Relaxed structures: F-43m BP(110) on Pnma MgB4(101)

3 cells of BP(110) on 1 of MgB4(101), with [001] along [010]; the film is strained by −3.3% and −4.2% in the plane and +1.3% along its normal. The learned potential PET-MAD placed the film on the substrate, for up to three pairs of terminations. DFT then relaxed up to 6 Å on each side of the interface, with the rest of the substrate held and the rest of the film rigid, and the same atoms of each slab alone.

The strained slab of F-43m BP(110) alone (42 B and 42 P atoms), relaxed in r2SCAN+rVV10:
84
Lattice="4.3772 0 0 0 9.1951 0 0 0 34.56" pbc="T T F"
P 3.793 0.415 6.523
P 3.793 3.48 6.523
P 3.793 6.545 6.523
B 0.374 1.948 7.049
B 0.374 5.013 7.049
B 0.374 8.078 7.049
B 2.849 0.416 8.337
B 2.849 3.481 8.337
B 2.849 6.546 8.337
P 1.733 1.948 8.362
P 1.733 5.013 8.362
P 1.732 8.078 8.362
P 3.917 0.416 9.971
B 0.663 1.948 10.002
P 3.918 3.481 9.97
B 0.663 5.013 10.002
P 3.917 6.546 9.971
B 0.663 8.078 10.001
B 2.855 0.416 11.603
P 1.735 1.948 11.61
B 2.856 3.481 11.603
P 1.735 5.013 11.61
B 2.855 6.546 11.603
P 1.735 8.078 11.61
P 3.922 0.416 13.226
B 0.667 1.949 13.226
P 3.922 3.481 13.226
B 0.667 5.014 13.226
P 3.922 6.546 13.226
B 0.667 8.079 13.226
B 2.856 0.416 14.848
P 1.733 1.948 14.847
B 2.856 3.481 14.848
P 1.733 5.014 14.847
B 2.856 6.546 14.848
P 1.733 8.079 14.847
P 3.922 0.416 16.469
B 0.667 1.949 16.469
P 3.922 3.481 16.469
B 0.667 5.014 16.469
P 3.922 6.546 16.469
B 0.667 8.079 16.469
B 2.856 0.416 18.09
P 1.733 1.948 18.09
B 2.856 3.481 18.09
P 1.733 5.014 18.09
B 2.856 6.546 18.09
P 1.733 8.079 18.09
P 3.922 0.416 19.711
B 0.667 1.949 19.712
P 3.922 3.481 19.711
B 0.667 5.014 19.712
P 3.922 6.546 19.711
B 0.667 8.079 19.712
B 2.856 0.416 21.333
P 1.733 1.948 21.333
B 2.856 3.481 21.333
P 1.733 5.014 21.333
B 2.856 6.546 21.333
P 1.733 8.079 21.333
P 3.922 0.416 22.954
B 0.667 1.949 22.955
P 3.922 3.481 22.954
B 0.667 5.014 22.955
P 3.922 6.546 22.954
B 0.667 8.079 22.955
B 2.856 0.414 24.56
P 1.73 1.947 24.584
B 2.856 3.479 24.56
P 1.73 5.012 24.584
B 2.856 6.544 24.56
P 1.73 8.077 24.584
P 3.927 0.417 26.192
B 0.667 1.949 26.23
P 3.927 3.482 26.192
B 0.667 5.014 26.23
P 3.927 6.547 26.192
B 0.667 8.079 26.23
B 2.577 0.417 27.504
B 2.577 3.482 27.504
B 2.577 6.548 27.504
P 1.629 1.95 28.023
P 1.629 5.015 28.023
P 1.629 8.08 28.023
